Relaxed point defects in Ba11Sb4Te5 (Cc)

Each is one defect in a periodic cell, named by the atoms that it adds and removes. Nearby atoms may have rearranged, and its site needn't be the most stable one. Unless it was free, the lattice is the bulk crystal's, which may come from another functional.

One interstitial Sb atom (Ba44Sb17Te20, charge -3), loosely relaxed in r2SCAN+rVV10:
81
Lattice="0 -14.6546 0 12.8064 -7.3273 0.0795 0.1124 0 17.9587" pbc="T T T"
Sb 3.733 -10.105 0.694
Sb 2.065 -5.537 0.689
Te 6.812 -6.59 0.778
Ba 4.787 -13.582 1.03
Ba 11.232 -12.059 0.964
Ba 0.014 -14.609 1.264
Sb 7.892 -12.03 1.992
Te 6.348 -16.455 2.171
Te 11.167 -15.501 2.399
Ba 2.951 -2.666 2.4
Ba 0.968 -11.009 2.572
Ba 4.094 -7.313 2.829
Te 12.61 -10.033 3.263
Ba 9.32 -9.128 3.369
Sb 2.597 -13.775 3.734
Ba 7.245 -4.686 3.79
Te 10.669 -20.426 3.885
Ba 5.148 -10.984 3.971
Ba 0.437 -6.075 4.212
Ba 8.849 -13.838 4.73
Sb 2.08 -9.143 5.214
Sb 3.854 -4.607 5.158
Te 6.798 -7.996 5.272
Ba 4.903 -15.783 5.419
Ba 11.255 -17.369 5.507
Ba 12.669 -7.772 5.897
Sb 10.546 -10.964 6.061
Sb 7.955 -17.34 6.514
Te 6.195 -12.926 6.726
Ba 2.686 -12.133 6.942
Ba 1.194 -3.759 7.046
Te 11.329 -14.357 7.058
Ba 4.215 -7.409 7.336
Ba 9.165 -5.872 7.405
Ba 7.562 -10.1 8.065
Sb 2.703 -15.622 8.209
Te 12.298 -19.232 8.322
Ba 5.273 -3.703 8.444
Ba 0.814 -8.59 8.677
Te 10.61 -8.611 8.823
Ba 8.678 -15.139 8.997
Ba 11.259 -11.917 9.599
Sb 3.867 -10.162 9.684
Sb 2.15 -5.556 9.734
Te 6.894 -6.592 9.811
Ba 4.917 -13.538 9.947
Ba 0.234 -14.517 10.38
Sb 8.067 -11.998 10.986
Te 6.349 -16.418 11.247
Te 11.255 -15.626 11.384
Ba 2.841 -2.635 11.479
Ba 1.088 -10.984 11.569
Ba 4.237 -7.366 11.797
Ba 9.246 -8.753 11.933
Sb 2.791 -13.688 12.749
Te 12.394 -10.103 12.723
Ba 7.255 -4.646 12.818
Te 10.747 -20.274 12.915
Ba 5.345 -10.989 12.931
Ba 0.648 -6.189 12.94
Ba 8.681 -14.314 13.396
Sb 3.864 -4.58 14.141
Sb 2.137 -9.12 14.208
Te 6.934 -8.041 14.301
Ba 11.34 -17.252 14.532
Ba 4.935 -15.752 14.491
Ba 0.159 -0.061 14.772
Sb 8.054 -17.335 15.519
Te 6.423 -12.876 15.711
Te 11.277 -13.797 15.802
Ba 2.859 -12.023 15.967
Ba 1.076 -3.687 16.006
Ba 4.234 -7.337 16.28
Ba 9.257 -5.956 16.36
Sb 2.746 -15.571 17.133
Te 12.373 -19.183 17.248
Te 10.772 -9.062 17.188
Ba 7.281 -9.962 17.392
Ba 5.335 -3.712 17.398
Ba 0.722 -8.419 17.576
Ba 8.688 -14.993 17.951

One interstitial Sb atom (Ba44Sb17Te20, charge +2, atomic moments summing to 0.4 μB), relaxed in r2SCAN+rVV10:
81
Lattice="0 -14.6546 0 12.8064 -7.3273 0.0795 0.1124 0 17.9587" pbc="T T T"
Sb 3.814 -10.002 0.771
Te 7.034 -6.572 0.762
Sb 2.122 -5.504 0.872
Ba 4.801 -13.499 1.081
Ba 11.284 -11.996 1.141
Ba 0.05 -14.616 1.413
Ba 9.057 -18.438 1.651
Sb 7.978 -11.896 2.099
Te 6.365 -16.332 2.296
Te 11.114 -15.591 2.406
Ba 1.089 -10.93 2.631
Ba 2.812 -2.549 2.551
Ba 4.44 -7.194 2.908
Ba 9.167 -8.673 2.953
Sb 2.657 -13.705 3.8
Te 12.359 -10.101 3.896
Te 10.786 -20.259 3.968
Ba 5.217 -11.005 4.064
Ba 0.651 -6.274 4.087
Ba 8.58 -14.206 4.47
Sb 6.555 -4.592 4.989
Sb 2.122 -9.077 5.31
Te 6.907 -8.32 5.419
Sb 3.766 -4.495 5.383
Ba 4.808 -15.694 5.581
Ba 11.36 -17.233 5.66
Ba 0.115 -14.688 5.916
Sb 7.894 -17.293 6.532
Te 6.329 -12.951 6.843
Te 11.187 -13.822 6.917
Ba 2.778 -11.999 7.092
Ba 9.077 -6.051 7.228
Ba 0.904 -3.641 7.186
Ba 4.288 -7.377 7.425
Te 12.253 -19.208 8.344
Sb 2.666 -15.588 8.305
Ba 7.227 -10.081 8.429
Te 10.72 -9.061 8.421
Ba 0.705 -8.406 8.656
Ba 5.225 -3.679 8.651
Ba 8.576 -14.948 9.025
Sb 3.808 -10.073 9.759
Sb 2.138 -5.488 9.782
Te 6.971 -6.572 9.859
Ba 4.836 -13.541 10.083
Ba 11.289 -12.07 10.148
Ba 0.073 -14.591 10.371
Sb 8.007 -12.011 11.116
Te 6.37 -16.373 11.341
Te 11.233 -15.535 11.429
Ba 1.017 -10.964 11.62
Ba 2.784 -2.587 11.602
Ba 9.227 -8.706 11.862
Ba 4.257 -7.307 11.86
Sb 2.696 -13.71 12.806
Te 10.766 -20.252 12.904
Te 12.329 -10.09 12.855
Ba 7.267 -4.585 12.919
Ba 5.245 -10.983 13.029
Ba 0.727 -6.221 13.113
Ba 8.669 -14.3 13.502
Sb 3.87 -4.557 14.241
Sb 2.142 -9.13 14.304
Te 6.937 -8.08 14.262
Ba 11.343 -17.237 14.65
Ba 4.888 -15.749 14.585
Ba 0.155 -0.058 14.848
Sb 8.111 -17.406 15.803
Te 6.345 -12.873 15.766
Te 11.307 -13.731 15.912
Ba 2.802 -12.004 16.099
Ba 9.266 -6.171 16.107
Ba 1.085 -3.686 16.111
Ba 4.303 -7.322 16.333
Sb 2.73 -15.561 17.29
Ba 7.309 -9.997 17.346
Te 10.82 -9.06 17.401
Te 12.233 -19.188 17.453
Ba 5.273 -3.674 17.527
Ba 0.777 -8.384 17.623
Ba 8.571 -14.677 17.847

One interstitial Sb atom (Ba44Sb17Te20, charge -2, atomic moments summing to 0.4 μB), loosely relaxed in r2SCAN+rVV10:
81
Lattice="0 -14.6546 0 12.8064 -7.3273 0.0795 0.1124 0 17.9587" pbc="T T T"
Sb 3.76 -10.115 0.69
Sb 2.093 -5.565 0.688
Te 6.856 -6.594 0.767
Ba 4.798 -13.573 1.03
Ba 11.244 -12.067 0.952
Ba 0.015 -0.035 1.306
Sb 7.941 -12.016 2.033
Te 6.374 -16.406 2.212
Te 11.177 -15.553 2.346
Ba 2.932 -2.675 2.411
Ba 0.986 -11.047 2.541
Ba 4.201 -7.353 2.789
Te 12.572 -10.17 3.446
Ba 9.313 -9.068 3.415
Sb 2.604 -13.793 3.739
Ba 7.255 -4.664 3.776
Te 10.69 -20.398 3.88
Ba 5.181 -11.012 3.995
Ba 0.665 -6.275 4.012
Ba 8.706 -14.156 4.551
Sb 3.89 -4.624 5.113
Sb 2.11 -9.195 5.196
Te 6.765 -7.996 5.282
Ba 11.292 -17.36 5.509
Ba 4.85 -15.796 5.459
Ba 12.715 -7.662 5.975
Sb 7.98 -17.313 6.489
Sb 10.41 -10.437 6.491
Te 6.262 -12.945 6.739
Te 11.339 -14.113 6.85
Ba 2.717 -12.134 6.959
Ba 1.176 -3.815 6.952
Ba 4.171 -7.379 7.328
Ba 9.132 -5.89 7.346
Sb 2.658 -15.647 8.213
Ba 7.326 -10.012 8.241
Te 12.297 -19.231 8.299
Ba 5.28 -3.692 8.431
Ba 0.738 -8.529 8.602
Ba 8.676 -15.028 8.922
Te 10.488 -8.552 8.912
Ba 11.264 -11.85 9.671
Sb 3.831 -10.142 9.659
Sb 2.121 -5.552 9.709
Te 6.856 -6.562 9.786
Ba 4.888 -13.554 9.955
Ba 0.21 -14.52 10.407
Sb 8.043 -11.989 11.007
Te 6.374 -16.408 11.208
Te 11.244 -15.608 11.336
Ba 1.077 -10.972 11.544
Ba 2.853 -2.651 11.462
Ba 4.224 -7.357 11.778
Ba 9.254 -8.789 12.041
Sb 2.783 -13.692 12.742
Te 12.416 -10.115 12.74
Ba 7.266 -4.646 12.797
Te 10.753 -20.296 12.926
Ba 5.322 -10.994 12.945
Ba 0.657 -6.212 12.932
Ba 8.674 -14.332 13.379
Sb 3.878 -4.589 14.133
Sb 2.144 -9.135 14.199
Te 6.915 -8.044 14.316
Ba 11.35 -17.275 14.529
Ba 4.931 -15.766 14.479
Ba 0.18 -0.07 14.794
Sb 8.06 -17.346 15.509
Te 6.427 -12.893 15.719
Te 11.291 -13.81 15.791
Ba 2.873 -12.042 15.971
Ba 1.104 -3.713 15.99
Ba 4.239 -7.343 16.275
Ba 9.276 -5.962 16.343
Sb 2.759 -15.597 17.16
Te 10.792 -9.086 17.203
Te 12.398 -19.24 17.264
Ba 7.3 -9.979 17.397
Ba 5.353 -3.707 17.408
Ba 0.747 -8.452 17.539
Ba 8.685 -14.981 17.898

One interstitial Ba atom (Ba45Sb16Te20, charge +2), relaxed in r2SCAN+rVV10:
81
Lattice="0 -14.6546 0 12.8064 -7.3273 0.0795 0.1124 0 17.9587" pbc="T T T"
Sb 3.811 -10.063 0.684
Te 7.028 -6.478 0.833
Sb 2.064 -5.512 0.76
Ba 9.392 -18.295 1.137
Ba 4.797 -13.556 1.061
Ba 11.275 -12.014 1.088
Ba 0.059 -14.646 1.335
Sb 7.956 -11.926 2.077
Te 6.433 -16.453 2.243
Te 11.136 -15.543 2.311
Ba 2.751 -2.615 2.545
Ba 1.082 -10.96 2.568
Ba 4.209 -7.327 2.787
Ba 9.161 -8.695 2.9
Sb 2.656 -13.731 3.748
Te 10.644 -20.184 3.816
Te 12.282 -10.061 3.808
Ba 5.229 -10.971 4.03
Ba 0.652 -6.236 4.07
Ba 6.918 -4.694 4.129
Ba 8.564 -14.307 4.457
Sb 2.096 -9.12 5.229
Sb 3.697 -4.564 5.234
Te 6.9 -8.045 5.339
Ba 11.277 -17.222 5.611
Ba 4.813 -15.757 5.552
Ba 0.058 -14.658 5.834
Sb 7.965 -17.333 6.591
Te 11.201 -13.769 6.842
Te 6.322 -12.913 6.752
Ba 2.782 -12.021 7.021
Ba 0.938 -3.655 7.08
Ba 4.187 -7.32 7.334
Ba 9.185 -5.914 7.454
Sb 2.647 -15.563 8.224
Te 12.306 -19.197 8.293
Ba 7.203 -10.024 8.343
Te 10.695 -9.021 8.353
Ba 5.216 -3.653 8.538
Ba 0.676 -8.396 8.577
Ba 8.614 -14.969 8.942
Sb 3.805 -10.071 9.678
Sb 2.104 -5.489 9.732
Te 6.92 -6.58 9.841
Ba 4.846 -13.542 9.998
Ba 11.288 -12.038 10.036
Ba 0.089 -14.608 10.305
Sb 8 -11.952 11.041
Te 6.37 -16.356 11.29
Te 11.229 -15.533 11.357
Ba 1.031 -10.966 11.534
Ba 2.794 -2.595 11.514
Ba 9.209 -8.71 11.809
Ba 4.21 -7.309 11.79
Sb 2.707 -13.708 12.743
Te 10.731 -20.267 12.847
Te 12.325 -10.086 12.782
Ba 5.225 -10.977 12.931
Ba 7.246 -4.57 12.851
Ba 0.708 -6.215 13.029
Ba 8.658 -14.272 13.385
Sb 2.132 -9.132 14.228
Te 6.916 -8.086 14.238
Sb 3.866 -4.555 14.175
Ba 11.329 -17.234 14.52
Ba 4.893 -15.755 14.512
Ba 0.156 -0.056 14.772
Sb 8.124 -17.406 15.748
Te 6.351 -12.869 15.694
Te 11.283 -13.726 15.832
Ba 2.833 -12.031 15.997
Ba 9.218 -6.239 16.019
Ba 1.062 -3.68 16.023
Ba 4.254 -7.324 16.256
Sb 2.735 -15.575 17.222
Te 12.298 -19.238 17.286
Ba 7.263 -10.014 17.33
Te 10.782 -9.065 17.348
Ba 0.755 -8.393 17.522
Ba 5.233 -3.673 17.456
Ba 8.554 -14.624 17.752

Te in place of one Ba atom (Ba43Sb16Te21, charge +2), relaxed in r2SCAN+rVV10:
80
Lattice="0 -14.6546 0 12.8064 -7.3273 0.0795 0.1124 0 17.9587" pbc="T T T"
Sb 3.718 -10.158 0.845
Te 6.859 -6.708 0.779
Sb 2.064 -5.567 0.755
Ba 4.853 -13.571 1.021
Ba 11.253 -12.032 1.07
Ba 0.019 -14.259 1.41
Sb 7.94 -11.956 2.041
Te 6.25 -16.409 2.281
Te 11.089 -15.399 2.403
Ba 2.704 -2.659 2.465
Te 1.871 -10.993 2.848
Ba 4.236 -7.254 2.848
Ba 9.177 -8.744 2.899
Te 12.322 -10.057 3.825
Ba 7.207 -4.651 3.838
Sb 2.691 -13.57 3.872
Te 10.55 -20.418 3.991
Ba 0.631 -6.167 4.024
Ba 5.431 -10.969 4.118
Ba 8.635 -14.269 4.501
Sb 2.203 -9.21 5.088
Sb 3.779 -4.614 5.207
Ba 11.376 -17.382 5.275
Te 6.904 -8.051 5.347
Ba 4.939 -15.828 5.515
Ba 12.768 -7.402 6.008
Sb 8.006 -17.325 6.51
Te 6.346 -12.941 6.799
Te 11.285 -13.824 6.856
Ba 2.807 -12.073 7.13
Ba 1.018 -3.705 7.075
Ba 4.268 -7.329 7.41
Ba 9.182 -5.899 7.419
Sb 2.684 -15.563 8.172
Te 12.324 -19.18 8.253
Ba 7.237 -10.036 8.387
Te 10.697 -9.041 8.404
Ba 5.277 -3.666 8.506
Ba 0.6 -8.439 8.651
Ba 8.652 -15.021 8.946
Sb 3.79 -10.066 9.682
Sb 2.122 -5.536 9.738
Te 6.894 -6.614 9.806
Ba 4.882 -13.561 10.046
Ba 11.301 -12.055 10.058
Ba 0.093 -14.604 10.319
Sb 8.005 -11.977 11.071
Te 6.353 -16.396 11.254
Te 11.235 -15.524 11.38
Ba 2.804 -2.635 11.51
Ba 1.031 -10.983 11.585
Ba 4.22 -7.323 11.836
Ba 9.215 -8.717 11.874
Sb 2.688 -13.743 12.726
Te 10.712 -20.267 12.808
Te 12.333 -10.127 12.794
Ba 7.247 -4.615 12.824
Ba 5.266 -10.969 12.988
Ba 0.699 -6.242 13.111
Ba 8.639 -14.299 13.472
Sb 3.831 -4.563 14.201
Sb 2.165 -9.167 14.286
Te 6.937 -8.04 14.295
Ba 11.299 -17.234 14.523
Ba 4.862 -15.777 14.536
Ba 12.868 -7.392 14.859
Sb 8.001 -17.325 15.536
Te 6.332 -12.877 15.766
Te 11.289 -13.81 15.909
Ba 2.773 -12.13 15.934
Ba 1.045 -3.665 16.076
Ba 4.204 -7.279 16.264
Ba 9.224 -5.92 16.309
Te 12.306 -19.229 17.109
Ba 7.532 -10.03 17.209
Sb 2.685 -15.549 17.287
Te 10.85 -8.962 17.448
Ba 5.321 -3.693 17.47
Ba 0.657 -8.62 17.779
Ba 8.68 -15.009 17.938

Te in place of one Ba atom (Ba43Sb16Te21, charge -2), loosely relaxed in r2SCAN+rVV10:
80
Lattice="0 -14.6546 0 12.8064 -7.3273 0.0795 0.1124 0 17.9587" pbc="T T T"
Ba 0.692 -8.72 0.007
Sb 4.101 -9.769 0.46
Te 6.893 -6.583 0.818
Sb 2.034 -5.537 0.778
Ba 4.801 -13.581 1.076
Ba 11.253 -12.053 1.106
Ba 0.081 -14.186 1.422
Te 2.324 -11.556 1.952
Sb 7.911 -11.98 2.071
Te 6.291 -16.415 2.282
Te 11.068 -15.383 2.416
Ba 2.661 -2.593 2.544
Ba 9.124 -8.781 2.89
Ba 4.203 -7.254 2.866
Te 12.223 -10.155 3.88
Ba 7.191 -4.627 3.877
Te 10.516 -20.477 3.99
Sb 2.58 -13.958 3.953
Ba 5.046 -10.977 3.951
Ba 0.665 -6.243 4.113
Ba 8.595 -14.282 4.512
Ba 11.588 -17.462 5.155
Sb 3.812 -4.541 5.229
Sb 2.159 -9.078 5.308
Te 6.876 -8.092 5.334
Ba 4.885 -15.785 5.564
Ba 12.789 -7.459 5.987
Sb 8.09 -17.332 6.53
Te 6.301 -12.883 6.765
Te 11.222 -13.721 6.892
Ba 2.776 -12.036 7.025
Ba 1.047 -3.687 7.077
Ba 4.224 -7.3 7.341
Ba 9.202 -5.907 7.37
Te 12.317 -19.205 8.276
Sb 2.683 -15.591 8.293
Ba 7.193 -10.023 8.363
Te 10.679 -9.032 8.455
Ba 0.662 -8.437 8.508
Ba 5.313 -3.655 8.479
Ba 8.653 -14.992 8.921
Sb 3.82 -10.08 9.712
Te 6.936 -6.599 9.817
Sb 2.115 -5.516 9.759
Ba 4.859 -13.53 10.038
Ba 11.311 -12.053 10.073
Ba 0.105 -14.582 10.337
Sb 8.003 -11.957 11.086
Te 6.367 -16.372 11.247
Te 11.242 -15.512 11.353
Ba 2.788 -2.603 11.5
Ba 1.045 -10.947 11.557
Ba 4.225 -7.326 11.8
Ba 9.217 -8.7 11.857
Te 10.709 -20.258 12.806
Sb 2.702 -13.692 12.763
Te 12.326 -10.093 12.816
Ba 7.229 -4.597 12.836
Ba 5.24 -10.98 13.046
Ba 0.713 -6.242 13.104
Ba 8.656 -14.32 13.457
Sb 2.151 -9.151 14.239
Sb 3.824 -4.513 14.155
Te 6.949 -8.029 14.273
Ba 11.324 -17.202 14.526
Ba 4.855 -15.753 14.531
Ba 0.117 -14.66 14.82
Sb 8.004 -17.325 15.532
Te 6.403 -12.932 15.746
Te 11.322 -13.846 15.925
Ba 2.839 -12.01 16.145
Ba 1.043 -3.674 16.089
Ba 4.203 -7.216 16.209
Ba 9.208 -5.947 16.296
Te 12.255 -19.231 17.025
Ba 7.446 -10.051 17.244
Sb 2.706 -15.581 17.251
Te 10.846 -8.973 17.447
Ba 5.298 -3.666 17.506
Ba 8.666 -14.987 17.939

Te in place of one Ba atom (Ba43Sb16Te21, charge -4), relaxed in r2SCAN+rVV10:
80
Lattice="0 -14.6546 0 12.8064 -7.3273 0.0795 0.1124 0 17.9587" pbc="T T T"
Sb 4.467 -9.777 0.457
Sb 2.059 -5.503 0.814
Te 6.989 -6.334 0.881
Ba 4.599 -13.478 1.147
Ba 11.23 -12.074 1.126
Ba 12.798 -21.598 1.525
Te 1.7 -11.398 1.679
Sb 7.897 -12.093 2.077
Te 6.229 -16.342 2.325
Te 11.141 -15.418 2.4
Ba 2.639 -2.544 2.607
Ba 4.288 -7.232 2.814
Ba 8.974 -8.859 2.855
Ba 4.754 -10.979 3.758
Te 12.179 -10.171 3.872
Ba 7.193 -4.569 3.945
Sb 2.551 -13.942 4.062
Ba 0.677 -6.237 4.141
Te 10.404 -6.019 4.075
Ba 12.473 -18.034 4.277
Ba 8.666 -14.388 4.549
Te 6.841 -8.084 5.346
Sb 3.794 -4.535 5.261
Sb 2.311 -9.006 5.367
Ba 4.888 -15.785 5.634
Ba 12.806 -7.533 6.03
Sb 8.02 -17.315 6.64
Te 6.337 -12.882 6.762
Te 11.179 -13.501 6.933
Ba 2.879 -12.062 7.058
Ba 1.058 -3.679 7.122
Ba 4.268 -7.252 7.416
Ba 9.271 -5.793 7.408
Te 12.419 -19.234 8.213
Ba 7.21 -10.018 8.338
Sb 2.708 -15.614 8.374
Ba 0.508 -8.472 8.35
Te 10.671 -8.999 8.516
Ba 5.305 -3.645 8.533
Ba 8.634 -14.924 8.917
Sb 3.842 -10.065 9.739
Te 6.949 -6.578 9.834
Sb 2.076 -5.561 9.785
Ba 4.872 -13.519 10.072
Ba 11.305 -12.033 10.116
Ba 0.128 -14.56 10.356
Sb 7.993 -11.931 11.127
Te 6.373 -16.358 11.276
Te 11.238 -15.507 11.334
Ba 1.056 -10.9 11.536
Ba 2.779 -2.634 11.53
Ba 9.22 -8.675 11.848
Ba 4.229 -7.327 11.825
Te 10.712 -20.238 12.742
Sb 2.699 -13.663 12.774
Te 12.328 -10.079 12.846
Ba 7.205 -4.594 12.852
Ba 5.207 -10.994 13.103
Ba 0.705 -6.244 13.123
Ba 8.623 -14.342 13.459
Sb 3.829 -4.536 14.178
Sb 2.154 -9.123 14.264
Te 6.955 -8.034 14.253
Ba 11.295 -17.2 14.513
Ba 4.799 -15.76 14.544
Ba 0.122 -14.627 14.827
Sb 7.99 -17.324 15.526
Te 6.354 -13.013 15.756
Te 11.281 -13.82 15.914
Ba 1.05 -3.674 16.115
Ba 2.798 -11.896 16.293
Ba 4.296 -7.249 16.309
Ba 9.162 -5.982 16.251
Te 12.147 -19.287 16.921
Ba 7.59 -10.212 17.13
Sb 2.675 -15.566 17.27
Te 10.858 -9.002 17.408
Ba 5.297 -3.617 17.545
Ba 0.872 -8.655 17.863
Ba 8.636 -15.003 17.974

Te in place of one Ba atom (Ba43Sb16Te21, charge +1, atomic moments summing to 0.4 μB), relaxed in r2SCAN+rVV10:
80
Lattice="0 -14.6546 0 12.8064 -7.3273 0.0795 0.1124 0 17.9587" pbc="T T T"
Sb 3.81 -10.116 0.69
Te 6.852 -6.663 0.795
Sb 2.055 -5.575 0.761
Ba 4.835 -13.558 1.027
Ba 11.246 -12.031 1.067
Ba 0.038 -14.217 1.423
Sb 7.933 -11.961 2.061
Te 6.255 -16.401 2.275
Te 11.075 -15.381 2.405
Ba 2.698 -2.656 2.469
Ba 4.213 -7.288 2.847
Te 2.08 -10.999 2.881
Ba 9.172 -8.743 2.896
Te 12.304 -10.068 3.828
Sb 2.681 -13.698 3.853
Ba 7.189 -4.641 3.853
Te 10.539 -20.428 3.999
Ba 0.629 -6.17 4.042
Ba 5.39 -10.972 4.111
Ba 8.616 -14.285 4.506
Ba 11.411 -17.391 5.249
Sb 2.154 -9.127 5.204
Sb 3.782 -4.599 5.202
Te 6.898 -8.059 5.349
Ba 4.924 -15.827 5.528
Ba 12.787 -7.412 5.999
Sb 8.025 -17.325 6.519
Te 6.333 -12.936 6.804
Te 11.26 -13.796 6.865
Ba 2.805 -12.059 7.082
Ba 1.024 -3.703 7.077
Ba 4.245 -7.322 7.388
Ba 9.186 -5.896 7.406
Sb 2.682 -15.572 8.194
Te 12.329 -19.19 8.251
Ba 7.22 -10.032 8.386
Te 10.697 -9.04 8.411
Ba 5.285 -3.669 8.5
Ba 0.614 -8.439 8.612
Ba 8.65 -15.017 8.945
Sb 3.802 -10.08 9.685
Sb 2.121 -5.533 9.741
Te 6.906 -6.623 9.809
Ba 4.869 -13.556 10.039
Ba 11.303 -12.057 10.061
Ba 0.096 -14.604 10.319
Sb 8.005 -11.977 11.071
Te 6.35 -16.393 11.255
Te 11.239 -15.525 11.368
Ba 2.802 -2.633 11.506
Ba 1.036 -10.979 11.567
Ba 4.217 -7.329 11.826
Ba 9.212 -8.717 11.877
Sb 2.686 -13.741 12.726
Te 10.713 -20.272 12.804
Te 12.332 -10.123 12.796
Ba 7.235 -4.616 12.832
Ba 5.267 -10.973 12.991
Ba 0.707 -6.247 13.103
Ba 8.65 -14.304 13.469
Sb 3.825 -4.558 14.196
Sb 2.164 -9.169 14.258
Te 6.93 -8.046 14.298
Ba 11.307 -17.229 14.517
Ba 4.861 -15.774 14.533
Ba 12.873 -7.391 14.872
Sb 8.003 -17.325 15.534
Te 6.354 -12.891 15.756
Te 11.312 -13.836 15.912
Ba 2.782 -12.115 15.933
Ba 1.046 -3.673 16.084
Ba 4.19 -7.282 16.265
Ba 9.218 -5.934 16.314
Te 12.302 -19.233 17.082
Sb 2.681 -15.548 17.276
Ba 7.432 -10.018 17.271
Te 10.82 -8.954 17.46
Ba 5.315 -3.69 17.475
Ba 0.686 -8.665 17.835
Ba 8.673 -14.994 17.931

Te in place of one Ba atom (Ba43Sb16Te21, charge -1, atomic moments summing to 0.4 μB), relaxed in r2SCAN+rVV10:
80
Lattice="0 -14.6546 0 12.8064 -7.3273 0.0795 0.1124 0 17.9587" pbc="T T T"
Sb 4.094 -9.84 0.567
Te 6.846 -6.658 0.802
Sb 2.044 -5.555 0.778
Ba 4.836 -13.599 1.033
Ba 11.25 -12.046 1.117
Ba 0.055 -14.241 1.392
Te 2.234 -11.567 1.92
Sb 7.897 -11.972 2.064
Te 6.286 -16.423 2.27
Te 11.062 -15.371 2.419
Ba 2.687 -2.627 2.515
Ba 9.125 -8.772 2.894
Ba 4.189 -7.229 2.929
Sb 2.664 -13.815 3.928
Te 12.266 -10.1 3.858
Ba 7.201 -4.634 3.869
Te 10.538 -20.457 3.983
Ba 5.101 -10.944 4.003
Ba 0.661 -6.242 4.119
Ba 8.602 -14.259 4.518
Ba 11.562 -17.429 5.189
Sb 3.814 -4.523 5.23
Sb 2.165 -9.082 5.291
Te 6.876 -8.071 5.34
Ba 4.932 -15.795 5.543
Ba 12.8 -7.42 5.989
Sb 8.073 -17.318 6.52
Te 6.299 -12.88 6.771
Te 11.221 -13.722 6.89
Ba 2.781 -11.988 7.069
Ba 1.039 -3.69 7.081
Ba 4.215 -7.295 7.356
Ba 9.194 -5.895 7.384
Sb 2.684 -15.568 8.228
Te 12.314 -19.199 8.278
Ba 7.198 -10.015 8.37
Te 10.695 -9.025 8.435
Ba 0.661 -8.426 8.524
Ba 5.304 -3.662 8.479
Ba 8.654 -14.992 8.929
Sb 3.824 -10.069 9.731
Te 6.929 -6.604 9.817
Sb 2.118 -5.507 9.762
Ba 4.86 -13.528 10.031
Ba 11.309 -12.051 10.073
Ba 0.11 -14.583 10.331
Sb 8.001 -11.965 11.077
Te 6.356 -16.378 11.243
Te 11.245 -15.514 11.356
Ba 2.801 -2.607 11.502
Ba 1.046 -10.948 11.568
Ba 4.222 -7.322 11.812
Ba 9.214 -8.705 11.863
Te 10.712 -20.265 12.806
Sb 2.703 -13.703 12.757
Te 12.336 -10.101 12.811
Ba 7.232 -4.601 12.832
Ba 5.235 -10.988 13.027
Ba 0.715 -6.25 13.101
Ba 8.652 -14.321 13.452
Sb 3.825 -4.537 14.17
Sb 2.151 -9.161 14.269
Te 6.933 -8.035 14.278
Ba 11.316 -17.209 14.524
Ba 4.85 -15.772 14.527
Ba 0.114 -0.016 14.808
Sb 8.002 -17.331 15.535
Te 6.385 -12.94 15.742
Te 11.327 -13.854 15.93
Ba 2.829 -12.039 16.114
Ba 1.039 -3.683 16.089
Ba 4.192 -7.245 16.237
Ba 9.199 -5.951 16.302
Te 12.254 -19.241 17.028
Ba 7.48 -10.076 17.221
Sb 2.706 -15.591 17.257
Te 10.845 -8.979 17.438
Ba 5.294 -3.682 17.489
Ba 8.674 -14.992 17.933
Ba 0.758 -8.69 17.936

Te in place of one Ba atom (Ba43Sb16Te21, charge -3, atomic moments summing to 0.4 μB), loosely relaxed in r2SCAN+rVV10:
80
Lattice="0 -14.6546 0 12.8064 -7.3273 0.0795 0.1124 0 17.9587" pbc="T T T"
Sb 4.297 -9.769 0.497
Te 6.918 -6.499 0.843
Sb 2.053 -5.51 0.805
Ba 4.657 -13.51 1.142
Ba 11.239 -12.085 1.123
Ba 0.035 -14.253 1.417
Te 1.961 -11.365 1.666
Sb 7.901 -12.082 2.09
Te 6.228 -16.369 2.309
Te 11.144 -15.441 2.397
Ba 2.637 -2.551 2.599
Ba 9.033 -8.865 2.892
Ba 4.244 -7.201 2.885
Ba 4.913 -10.986 3.873
Te 12.197 -10.18 3.871
Ba 7.185 -4.579 3.934
Sb 2.523 -13.909 4.038
Te 10.422 -5.979 4.024
Ba 0.662 -6.24 4.154
Ba 12.538 -18.045 4.263
Ba 8.664 -14.419 4.554
Te 6.852 -8.074 5.346
Sb 3.784 -4.528 5.255
Sb 2.342 -9.014 5.364
Ba 4.857 -15.78 5.618
Ba 12.788 -7.526 6.021
Sb 7.974 -17.313 6.623
Te 6.328 -12.879 6.749
Te 11.181 -13.511 6.936
Ba 2.862 -12.066 7.075
Ba 1.049 -3.67 7.122
Ba 4.272 -7.239 7.429
Ba 9.252 -5.784 7.39
Te 12.399 -19.216 8.187
Ba 7.209 -10.016 8.345
Sb 2.696 -15.601 8.367
Ba 0.525 -8.462 8.359
Te 10.669 -8.995 8.514
Ba 5.281 -3.635 8.534
Ba 8.633 -14.943 8.919
Sb 3.837 -10.065 9.736
Te 6.95 -6.57 9.842
Sb 2.077 -5.553 9.781
Ba 4.866 -13.521 10.066
Ba 11.3 -12.034 10.113
Ba 0.116 -14.546 10.344
Sb 7.989 -11.941 11.113
Te 6.361 -16.355 11.285
Te 11.236 -15.514 11.339
Ba 1.054 -10.901 11.534
Ba 2.771 -2.623 11.527
Ba 4.222 -7.324 11.816
Ba 9.213 -8.681 11.856
Te 10.702 -20.243 12.779
Sb 2.695 -13.663 12.781
Te 12.324 -10.08 12.848
Ba 7.208 -4.595 12.848
Ba 5.221 -10.985 13.067
Ba 0.701 -6.242 13.109
Ba 8.625 -14.333 13.459
Sb 3.816 -4.527 14.177
Sb 2.151 -9.127 14.26
Te 6.943 -8.039 14.274
Ba 11.289 -17.208 14.517
Ba 4.819 -15.758 14.547
Ba 0.109 -14.639 14.824
Sb 7.983 -17.329 15.542
Te 6.363 -12.97 15.764
Te 11.288 -13.836 15.915
Ba 1.042 -3.67 16.112
Ba 2.806 -11.954 16.186
Ba 4.252 -7.223 16.264
Ba 9.174 -5.976 16.278
Te 12.18 -19.263 16.976
Ba 7.526 -10.145 17.206
Sb 2.684 -15.566 17.266
Te 10.851 -9.005 17.434
Ba 5.284 -3.645 17.541
Ba 0.832 -8.637 17.83
Ba 8.642 -15.003 17.97
